Relaxed structures from a DFT study of these cases:
- a 2-atom Sb cluster on Ti(0001)
- a single Sb adatom on Ti(0001)
- a 3-atom Sb cluster on Ti(0001)
- a 4-atom Sb cluster on Ti(0001)
- a 5-atom Sb cluster on Ti(0001)
- a 6-atom Sb cluster on Ti(0001)

They can include metastable forms and reference structures, such as a clean host or a free molecule. Learned potentials proposed many of the starting structures, and made any amorphous part.

A slab (Sb5Ti64, net moment 12.9 μB), relaxed in RPBE with the first 32 atoms held:
69
Lattice="11.8676 0 0 5.9338 10.2777 0 0 0 25.7376" pbc="T T F"
Ti 0 0 2.027
Ti 2.967 0 2.027
Ti 5.934 0 2.027
Ti 8.9 0 2.027
Ti 1.483 2.569 2.027
Ti 4.451 2.569 2.027
Ti 7.418 2.569 2.027
Ti 10.384 2.569 2.027
Ti 2.967 5.139 2.027
Ti 5.934 5.139 2.027
Ti 8.9 5.139 2.027
Ti 11.867 5.139 2.027
Ti 4.451 7.708 2.027
Ti 7.418 7.708 2.027
Ti 10.384 7.708 2.027
Ti 13.351 7.708 2.027
Ti 2.967 1.713 4.37
Ti 5.934 1.713 4.37
Ti 8.9 1.713 4.37
Ti 11.867 1.713 4.37
Ti 4.451 4.282 4.37
Ti 7.418 4.282 4.37
Ti 10.384 4.282 4.37
Ti 13.351 4.282 4.37
Ti 5.934 6.852 4.37
Ti 8.9 6.852 4.37
Ti 11.867 6.852 4.37
Ti 14.835 6.852 4.37
Ti 7.418 9.421 4.37
Ti 10.384 9.421 4.37
Ti 13.351 9.421 4.37
Ti 16.318 9.421 4.37
Ti 6.062 0.032 6.739
Ti 4.403 2.427 6.745
Ti 10.489 2.598 6.722
Ti 7.238 2.664 6.737
Ti 10.389 7.634 6.717
Ti 7.409 7.728 6.745
Ti 2.882 0.078 6.828
Ti 8.906 4.916 6.815
Ti 6.064 5.242 6.778
Ti 14.739 5.262 6.76
Ti 14.844 10.146 6.822
Ti 17.757 10.259 6.807
Ti 1.626 2.647 6.854
Ti 11.818 5.13 6.913
Ti 4.507 7.722 6.93
Ti 13.242 7.757 6.895
Ti 8.84 1.782 8.755
Ti 4.425 4.293 8.754
Ti 8.872 6.714 8.847
Ti 10.454 9.378 8.851
Ti 5.855 1.695 9.018
Ti 11.968 1.738 8.967
Ti 14.807 6.94 9.027
Ti 7.455 9.314 9.03
Ti 10.338 4.136 9.139
Ti 13.434 4.315 9.1
Ti 5.992 6.828 9.125
Ti 11.731 6.896 9.144
Ti 7.306 4.219 9.178
Ti 13.34 9.523 9.162
Ti 16.413 9.573 9.223
Ti 3.041 1.667 9.32
Sb 10.048 1.808 11.204
Sb 4.835 3.4 11.244
Sb 9.415 7.963 11.203
Sb 5.394 0.126 11.346
Sb 0.767 0.33 11.358

A slab (Sb6Ti64, net moment 9.8 μB), relaxed in PBEsol with the first 32 atoms held:
70
Lattice="11.6044 0 0 5.8022 10.0497 0 0 0 25.1666" pbc="T T F"
Ti 0 0 1.982
Ti 2.901 0 1.982
Ti 5.802 0 1.982
Ti 8.703 0 1.982
Ti 1.45 2.512 1.982
Ti 4.352 2.512 1.982
Ti 7.253 2.512 1.982
Ti 10.154 2.512 1.982
Ti 2.901 5.025 1.982
Ti 5.802 5.025 1.982
Ti 8.703 5.025 1.982
Ti 11.604 5.025 1.982
Ti 4.352 7.537 1.982
Ti 7.253 7.537 1.982
Ti 10.154 7.537 1.982
Ti 13.055 7.537 1.982
Ti 2.901 1.675 4.273
Ti 5.802 1.675 4.273
Ti 8.703 1.675 4.273
Ti 11.604 1.675 4.273
Ti 4.352 4.187 4.273
Ti 7.253 4.187 4.273
Ti 10.154 4.187 4.273
Ti 13.055 4.187 4.273
Ti 5.802 6.7 4.273
Ti 8.703 6.7 4.273
Ti 11.604 6.7 4.273
Ti 14.506 6.7 4.273
Ti 7.253 9.212 4.273
Ti 10.154 9.212 4.273
Ti 13.055 9.212 4.273
Ti 15.956 9.212 4.273
Ti 11.427 5.172 6.537
Ti 7.165 7.473 6.506
Ti 1.493 2.353 6.559
Ti 7.239 2.517 6.552
Ti 4.274 2.573 6.59
Ti 10.388 2.669 6.625
Ti 3.093 5.151 6.613
Ti 14.448 9.993 6.596
Ti 11.425 0.12 6.685
Ti 8.662 4.827 6.673
Ti 13.108 7.474 6.654
Ti 10.109 7.627 6.663
Ti 15.947 7.669 6.717
Ti 8.772 10.014 6.655
Ti 5.889 4.879 6.767
Ti 11.506 9.919 6.777
Ti 13.024 4.254 8.42
Ti 8.938 1.772 8.526
Ti 5.841 1.69 8.717
Ti 8.585 6.636 8.661
Ti 7.152 9.103 8.671
Ti 2.986 1.613 8.821
Ti 5.77 6.643 8.766
Ti 11.628 6.795 8.781
Ti 14.53 6.673 8.91
Ti 13.117 9.228 8.879
Ti 11.792 1.786 9.009
Ti 4.288 4.042 8.984
Ti 7.376 3.986 9.034
Ti 10.3 4.342 9.008
Ti 15.914 9.367 8.982
Ti 9.987 9.12 9.218
Sb 7.84 1.297 10.869
Sb 13.597 3.593 10.921
Sb 10.131 6.629 11.032
Sb 7.257 7.378 11.03
Sb 1.711 0.386 11.092
Sb 4.626 1.922 11.157

A slab (Sb6Ti64, net moment 9.9 μB), relaxed in PBEsol with the first 32 atoms held:
70
Lattice="11.6044 0 0 5.8022 10.0497 0 0 0 25.1666" pbc="T T F"
Ti 0 0 1.982
Ti 2.901 0 1.982
Ti 5.802 0 1.982
Ti 8.703 0 1.982
Ti 1.45 2.512 1.982
Ti 4.352 2.512 1.982
Ti 7.253 2.512 1.982
Ti 10.154 2.512 1.982
Ti 2.901 5.025 1.982
Ti 5.802 5.025 1.982
Ti 8.703 5.025 1.982
Ti 11.604 5.025 1.982
Ti 4.352 7.537 1.982
Ti 7.253 7.537 1.982
Ti 10.154 7.537 1.982
Ti 13.055 7.537 1.982
Ti 2.901 1.675 4.273
Ti 5.802 1.675 4.273
Ti 8.703 1.675 4.273
Ti 11.604 1.675 4.273
Ti 4.352 4.187 4.273
Ti 7.253 4.187 4.273
Ti 10.154 4.187 4.273
Ti 13.055 4.187 4.273
Ti 5.802 6.7 4.273
Ti 8.703 6.7 4.273
Ti 11.604 6.7 4.273
Ti 14.506 6.7 4.273
Ti 7.253 9.212 4.273
Ti 10.154 9.212 4.273
Ti 13.055 9.212 4.273
Ti 15.956 9.212 4.273
Ti 7.283 7.4 6.534
Ti 3.048 0.08 6.638
Ti 11.432 0.104 6.579
Ti 1.447 2.371 6.569
Ti 7.181 2.499 6.596
Ti 4.188 2.641 6.648
Ti 10.253 2.615 6.614
Ti 3.041 5.127 6.57
Ti 11.481 5.073 6.614
Ti 13.07 7.531 6.574
Ti 4.535 7.641 6.638
Ti 10.083 7.592 6.625
Ti 8.684 4.835 6.722
Ti 11.593 9.917 6.709
Ti 14.496 9.903 6.666
Ti 5.862 4.939 6.836
Ti 7.182 9.202 8.494
Ti 13.152 4.194 8.574
Ti 5.61 1.68 8.659
Ti 8.758 1.695 8.66
Ti 11.668 6.791 8.735
Ti 14.602 6.836 8.69
Ti 8.692 6.575 8.781
Ti 2.801 1.622 8.934
Ti 11.609 1.712 8.871
Ti 5.89 6.786 8.882
Ti 13.022 9.222 8.939
Ti 7.34 3.939 9.043
Ti 4.198 4.218 8.989
Ti 10.043 9.057 9.04
Ti 15.989 9.29 9.007
Ti 10.337 4.207 9.091
Sb 6.967 1.393 10.927
Sb 13.373 5.878 10.93
Sb 7.59 8.132 10.913
Sb 12.95 2.916 11.048
Sb 9.878 2.176 11.149
Sb 10.254 6.653 11.09

A slab (Sb6Ti64, net moment 11.5 μB), relaxed in PBEsol with the first 32 atoms held:
70
Lattice="11.6044 0 0 5.8022 10.0497 0 0 0 25.1666" pbc="T T F"
Ti 0 0 1.982
Ti 2.901 0 1.982
Ti 5.802 0 1.982
Ti 8.703 0 1.982
Ti 1.45 2.512 1.982
Ti 4.352 2.512 1.982
Ti 7.253 2.512 1.982
Ti 10.154 2.512 1.982
Ti 2.901 5.025 1.982
Ti 5.802 5.025 1.982
Ti 8.703 5.025 1.982
Ti 11.604 5.025 1.982
Ti 4.352 7.537 1.982
Ti 7.253 7.537 1.982
Ti 10.154 7.537 1.982
Ti 13.055 7.537 1.982
Ti 2.901 1.675 4.273
Ti 5.802 1.675 4.273
Ti 8.703 1.675 4.273
Ti 11.604 1.675 4.273
Ti 4.352 4.187 4.273
Ti 7.253 4.187 4.273
Ti 10.154 4.187 4.273
Ti 13.055 4.187 4.273
Ti 5.802 6.7 4.273
Ti 8.703 6.7 4.273
Ti 11.604 6.7 4.273
Ti 14.506 6.7 4.273
Ti 7.253 9.212 4.273
Ti 10.154 9.212 4.273
Ti 13.055 9.212 4.273
Ti 15.956 9.212 4.273
Ti 10.215 7.551 6.503
Ti 5.981 0.08 6.645
Ti 4.36 2.316 6.636
Ti 7.133 2.58 6.554
Ti 10.364 2.63 6.605
Ti 8.735 4.859 6.584
Ti 5.949 5.118 6.609
Ti 14.363 5.09 6.552
Ti 14.533 9.826 6.583
Ti 2.763 0.009 6.657
Ti 11.524 0.066 6.723
Ti 1.579 2.532 6.72
Ti 11.496 5.143 6.725
Ti 4.387 7.388 6.729
Ti 7.118 7.64 6.663
Ti 12.94 7.573 6.739
Ti 8.798 1.61 8.397
Ti 4.263 4.209 8.492
Ti 8.718 6.73 8.537
Ti 10.157 9.24 8.595
Ti 12.961 4.23 8.8
Ti 14.453 6.702 8.829
Ti 15.978 9.112 8.837
Ti 11.669 1.728 8.87
Ti 7.273 4.156 8.872
Ti 7.243 9.203 8.923
Ti 3.014 1.648 8.999
Ti 5.922 1.776 8.995
Ti 10.033 4.245 9.048
Ti 11.46 6.801 8.988
Ti 13.053 9.314 9.013
Ti 5.88 6.555 9.085
Sb 8.34 2.194 10.871
Sb 5.145 4.083 10.934
Sb 8.281 5.768 10.976
Sb 10.825 9.969 10.988
Sb 6.717 2.983 13.113
Sb 5.41 0.624 13.612

A slab (Sb6Ti64, net moment 13.1 μB), relaxed in r2SCAN+rVV10 with the first 32 atoms held:
70
Lattice="11.712 0 0 5.856 10.1429 0 0 0 25.4" pbc="T T F"
Ti 0 0 2
Ti 2.928 0 2
Ti 5.856 0 2
Ti 8.784 0 2
Ti 1.464 2.535 2
Ti 4.392 2.535 2
Ti 7.32 2.535 2
Ti 10.248 2.535 2
Ti 2.928 5.072 2
Ti 5.856 5.072 2
Ti 8.784 5.072 2
Ti 11.712 5.072 2
Ti 4.392 7.607 2
Ti 7.32 7.607 2
Ti 10.248 7.607 2
Ti 13.176 7.607 2
Ti 2.928 1.691 4.313
Ti 5.856 1.691 4.313
Ti 8.784 1.691 4.313
Ti 11.712 1.691 4.313
Ti 4.392 4.226 4.313
Ti 7.32 4.226 4.313
Ti 10.248 4.226 4.313
Ti 13.176 4.226 4.313
Ti 5.856 6.762 4.313
Ti 8.784 6.762 4.313
Ti 11.712 6.762 4.313
Ti 14.64 6.762 4.313
Ti 7.32 9.297 4.313
Ti 10.248 9.297 4.313
Ti 13.176 9.297 4.313
Ti 16.104 9.297 4.313
Ti 1.495 2.359 6.631
Ti 7.261 2.55 6.64
Ti 11.533 5.217 6.648
Ti 7.248 7.567 6.612
Ti 4.299 2.594 6.725
Ti 10.478 2.689 6.74
Ti 3.101 5.176 6.671
Ti 13.218 7.523 6.75
Ti 14.606 10.078 6.666
Ti 11.559 0.11 6.773
Ti 8.748 4.875 6.774
Ti 10.268 7.698 6.75
Ti 16.121 7.712 6.831
Ti 8.863 10.097 6.768
Ti 11.643 10.068 6.828
Ti 5.915 4.974 6.865
Ti 13.167 4.248 8.48
Ti 8.935 1.77 8.616
Ti 8.707 6.708 8.774
Ti 7.214 9.22 8.806
Ti 5.885 1.688 8.882
Ti 5.839 6.704 8.939
Ti 11.741 6.863 8.948
Ti 2.972 1.638 8.953
Ti 14.65 6.713 9.016
Ti 13.216 9.288 8.967
Ti 4.33 4.098 9.114
Ti 16.064 9.479 9.1
Ti 11.871 1.806 9.172
Ti 7.406 4.052 9.153
Ti 10.396 4.361 9.164
Ti 10.106 9.221 9.4
Sb 8.046 1.221 11.014
Sb 13.62 3.674 11.026
Sb 1.675 0.398 11.243
Sb 10.185 6.667 11.202
Sb 7.367 7.433 11.177
Sb 4.627 2.01 11.281

A slab (Sb6Ti64, net moment 14.8 μB), relaxed in RPBE with the first 32 atoms held:
70
Lattice="11.8676 0 0 5.9338 10.2777 0 0 0 25.7376" pbc="T T F"
Ti 0 0 2.027
Ti 2.967 0 2.027
Ti 5.934 0 2.027
Ti 8.9 0 2.027
Ti 1.483 2.569 2.027
Ti 4.451 2.569 2.027
Ti 7.418 2.569 2.027
Ti 10.384 2.569 2.027
Ti 2.967 5.139 2.027
Ti 5.934 5.139 2.027
Ti 8.9 5.139 2.027
Ti 11.867 5.139 2.027
Ti 4.451 7.708 2.027
Ti 7.418 7.708 2.027
Ti 10.384 7.708 2.027
Ti 13.351 7.708 2.027
Ti 2.967 1.713 4.37
Ti 5.934 1.713 4.37
Ti 8.9 1.713 4.37
Ti 11.867 1.713 4.37
Ti 4.451 4.282 4.37
Ti 7.418 4.282 4.37
Ti 10.384 4.282 4.37
Ti 13.351 4.282 4.37
Ti 5.934 6.852 4.37
Ti 8.9 6.852 4.37
Ti 11.867 6.852 4.37
Ti 14.835 6.852 4.37
Ti 7.418 9.421 4.37
Ti 10.384 9.421 4.37
Ti 13.351 9.421 4.37
Ti 16.318 9.421 4.37
Ti 1.523 2.413 6.728
Ti 7.394 2.579 6.712
Ti 11.702 5.269 6.699
Ti 7.338 7.655 6.677
Ti 11.707 0.109 6.848
Ti 4.377 2.624 6.766
Ti 10.607 2.713 6.798
Ti 8.86 4.953 6.838
Ti 3.129 5.246 6.766
Ti 13.394 7.656 6.819
Ti 10.348 7.788 6.812
Ti 8.971 10.242 6.82
Ti 14.788 10.212 6.757
Ti 6.006 5.016 6.926
Ti 16.322 7.816 6.875
Ti 11.785 10.161 6.931
Ti 13.311 4.341 8.65
Ti 9.09 1.792 8.751
Ti 5.966 1.739 8.94
Ti 8.785 6.794 8.879
Ti 7.322 9.323 8.896
Ti 3.036 1.653 9.039
Ti 5.917 6.808 8.991
Ti 11.872 6.933 8.986
Ti 14.85 6.832 9.089
Ti 13.411 9.44 9.088
Ti 12.039 1.82 9.212
Ti 7.507 4.095 9.221
Ti 4.375 4.152 9.183
Ti 10.516 4.42 9.189
Ti 16.283 9.561 9.17
Ti 10.242 9.321 9.361
Sb 8.022 1.316 11.149
Sb 13.893 3.665 11.192
Sb 10.367 6.784 11.29
Sb 7.438 7.529 11.295
Sb 1.702 0.409 11.352
Sb 4.719 2.023 11.41

A slab (Sb6Ti64, net moment 11.1 μB), relaxed in r2SCAN+rVV10 with the first 32 atoms held:
70
Lattice="11.712 0 0 5.856 10.1429 0 0 0 25.4" pbc="T T F"
Ti 0 0 2
Ti 2.928 0 2
Ti 5.856 0 2
Ti 8.784 0 2
Ti 1.464 2.535 2
Ti 4.392 2.535 2
Ti 7.32 2.535 2
Ti 10.248 2.535 2
Ti 2.928 5.072 2
Ti 5.856 5.072 2
Ti 8.784 5.072 2
Ti 11.712 5.072 2
Ti 4.392 7.607 2
Ti 7.32 7.607 2
Ti 10.248 7.607 2
Ti 13.176 7.607 2
Ti 2.928 1.691 4.313
Ti 5.856 1.691 4.313
Ti 8.784 1.691 4.313
Ti 11.712 1.691 4.313
Ti 4.392 4.226 4.313
Ti 7.32 4.226 4.313
Ti 10.248 4.226 4.313
Ti 13.176 4.226 4.313
Ti 5.856 6.762 4.313
Ti 8.784 6.762 4.313
Ti 11.712 6.762 4.313
Ti 14.64 6.762 4.313
Ti 7.32 9.297 4.313
Ti 10.248 9.297 4.313
Ti 13.176 9.297 4.313
Ti 16.104 9.297 4.313
Ti 6.03 0.062 6.604
Ti 14.605 5.11 6.649
Ti 10.28 7.497 6.601
Ti 2.724 0.11 6.667
Ti 1.639 2.604 6.721
Ti 7.208 2.594 6.715
Ti 10.274 2.609 6.689
Ti 5.978 5.165 6.737
Ti 14.652 9.991 6.749
Ti 4.438 2.331 6.768
Ti 8.784 4.978 6.753
Ti 11.601 5.052 6.809
Ti 13.071 7.495 6.798
Ti 7.331 7.714 6.786
Ti 17.468 10.074 6.786
Ti 4.378 7.555 6.911
Ti 10.194 9.34 8.471
Ti 8.797 1.618 8.794
Ti 11.828 1.757 8.753
Ti 4.399 4.23 8.76
Ti 13.111 4.282 8.867
Ti 8.774 6.818 8.859
Ti 7.324 4.117 9.025
Ti 14.542 6.66 9.029
Ti 13.031 9.128 8.972
Ti 5.914 1.476 9.092
Ti 5.969 6.718 9.12
Ti 7.343 9.438 9.075
Ti 10.131 4.123 9.204
Ti 11.48 6.748 9.154
Ti 16.042 9.33 9.185
Ti 3.078 1.814 9.319
Sb 10.488 9.368 11.024
Sb 10.597 1.586 11.127
Sb 8.022 0.291 11.226
Sb 5.497 3.312 11.195
Sb 2.836 4.422 11.152
Sb 8.482 5.517 11.176

A slab (Sb6Ti64, net moment 15.1 μB), relaxed in RPBE with the first 32 atoms held:
70
Lattice="11.8676 0 0 5.9338 10.2777 0 0 0 25.7376" pbc="T T F"
Ti 0 0 2.027
Ti 2.967 0 2.027
Ti 5.934 0 2.027
Ti 8.9 0 2.027
Ti 1.483 2.569 2.027
Ti 4.451 2.569 2.027
Ti 7.418 2.569 2.027
Ti 10.384 2.569 2.027
Ti 2.967 5.139 2.027
Ti 5.934 5.139 2.027
Ti 8.9 5.139 2.027
Ti 11.867 5.139 2.027
Ti 4.451 7.708 2.027
Ti 7.418 7.708 2.027
Ti 10.384 7.708 2.027
Ti 13.351 7.708 2.027
Ti 2.967 1.713 4.37
Ti 5.934 1.713 4.37
Ti 8.9 1.713 4.37
Ti 11.867 1.713 4.37
Ti 4.451 4.282 4.37
Ti 7.418 4.282 4.37
Ti 10.384 4.282 4.37
Ti 13.351 4.282 4.37
Ti 5.934 6.852 4.37
Ti 8.9 6.852 4.37
Ti 11.867 6.852 4.37
Ti 14.835 6.852 4.37
Ti 7.418 9.421 4.37
Ti 10.384 9.421 4.37
Ti 13.351 9.421 4.37
Ti 16.318 9.421 4.37
Ti 6.068 5.244 6.74
Ti 14.682 5.256 6.707
Ti 10.423 7.697 6.747
Ti 5.95 10.191 6.706
Ti 14.908 10.262 6.731
Ti 5.932 0.047 6.754
Ti 2.831 0.073 6.843
Ti 4.54 2.445 6.79
Ti 10.311 2.601 6.764
Ti 1.693 2.705 6.759
Ti 8.921 5.028 6.811
Ti 13.307 7.649 6.78
Ti 7.365 2.495 6.86
Ti 4.415 7.602 6.896
Ti 7.372 7.796 6.864
Ti 11.736 5.036 6.975
Ti 12.012 1.74 8.716
Ti 4.379 4.404 8.67
Ti 8.895 6.784 8.908
Ti 10.334 9.419 8.888
Ti 13.348 9.424 8.893
Ti 16.396 9.451 9.019
Ti 8.887 1.551 9.086
Ti 7.286 4.18 9.082
Ti 13.39 4.299 9.095
Ti 11.788 6.882 9.126
Ti 14.761 6.896 9.125
Ti 7.378 9.518 9.124
Ti 3.094 1.821 9.184
Ti 5.95 6.8 9.175
Ti 5.936 1.587 9.316
Ti 10.221 4.106 9.306
Sb 11.148 1.391 11.214
Sb 4.768 3.615 11.18
Sb 11.705 9.25 11.265
Sb 14.794 9.229 11.34
Sb 8.527 5.684 11.374
Sb 8.021 2.799 11.519
